Relaxed crystal structures

Ca2TeF2 (P-3m1), relaxed in r2SCAN:
{"group": "P-3m1", "cell": {"a": 4.159, "c": 6.966}, "sites": [["Ca", "2d", "1/3", "2/3", 0.2823], ["F", "2d", "1/3", "2/3", 0.6081], ["Te", "1a", 0, 0, 0]]}

Ca2BeSiF2 (P63/mmc), relaxed in r2SCAN:
{"group": "P6_3/mmc", "cell": {"a": 3.896, "c": 14.889}, "sites": [["Ca", "4f", "1/3", "2/3", 0.1068], ["F", "4f", "1/3", "2/3", 0.9484], ["Si", "2b", 0, 0, 0.25], ["Be", "2d", "1/3", "2/3", 0.75]]}

Ca2MgSiF2 (P63/mmc), relaxed in r2SCAN:
{"group": "P6_3/mmc", "cell": {"a": 4.358, "c": 14.012}, "sites": [["Ca", "4f", "1/3", "2/3", 0.1044], ["F", "4f", "1/3", "2/3", 0.944], ["Si", "2b", 0, 0, 0.25], ["Mg", "2d", "1/3", "2/3", 0.75]]}

Ca3HfAs2F4 (P-3m1), relaxed in r2SCAN:
{"group": "P-3m1", "cell": {"a": 3.888, "c": 13.164}, "sites": [["Hf", "1a", 0, 0, 0], ["Ca", "1b", 0, 0, 0.5], ["As", "2d", "1/3", "2/3", 0.1165], ["Ca", "2d", "1/3", "2/3", 0.738], ["F", "2c", 0, 0, 0.3225], ["F", "2d", "1/3", "2/3", 0.559]]}

CaScAsF2 (P3m1), relaxed in r2SCAN:
{"group": "P3m1", "cell": {"a": 3.904, "c": 6.416}, "sites": [["As", "1a", 0, 0, 0], ["Sc", "1b", "1/3", "2/3", 0.2256], ["F", "1b", "1/3", "2/3", 0.5622], ["F", "1c", "2/3", "1/3", 0.3535], ["Ca", "1c", "2/3", "1/3", 0.71]]}

CaZrSiF2 (P3m1), relaxed in r2SCAN:
{"group": "P3m1", "cell": {"a": 3.892, "c": 6.602}, "sites": [["Si", "1a", 0, 0, 0], ["Zr", "1b", "1/3", "2/3", 0.2152], ["F", "1b", "1/3", "2/3", 0.556], ["F", "1c", "2/3", "1/3", 0.3607], ["Ca", "1c", "2/3", "1/3", 0.7078]]}

CaScAsF2 (P3m1), relaxed in HSEsol:
{"group": "P3m1", "cell": {"a": 3.874, "c": 6.36}, "sites": [["As", "1a", 0, 0, 0], ["Sc", "1b", "1/3", "2/3", 0.2262], ["F", "1b", "1/3", "2/3", 0.5607], ["F", "1c", "2/3", "1/3", 0.3533], ["Ca", "1c", "2/3", "1/3", 0.7109]]}

CaScAsF2 (P63mc), relaxed in r2SCAN:
{"group": "P6_3mc", "cell": {"a": 3.874, "c": 13.091}, "sites": [["As", "2a", 0, 0, 0], ["Sc", "2b", "1/3", "2/3", 0.1144], ["F", "2b", "1/3", "2/3", 0.2819], ["F", "2b", "1/3", "2/3", 0.6763], ["Ca", "2b", "1/3", "2/3", 0.8522]]}

CaTiSiF2 (P3m1), relaxed in r2SCAN:
{"group": "P3m1", "cell": {"a": 3.719, "c": 6.609}, "sites": [["Si", "1a", 0, 0, 0], ["Ti", "1b", "1/3", "2/3", 0.2114], ["F", "1b", "1/3", "2/3", 0.5438], ["F", "1c", "2/3", "1/3", 0.3421], ["Ca", "1c", "2/3", "1/3", 0.6893]]}
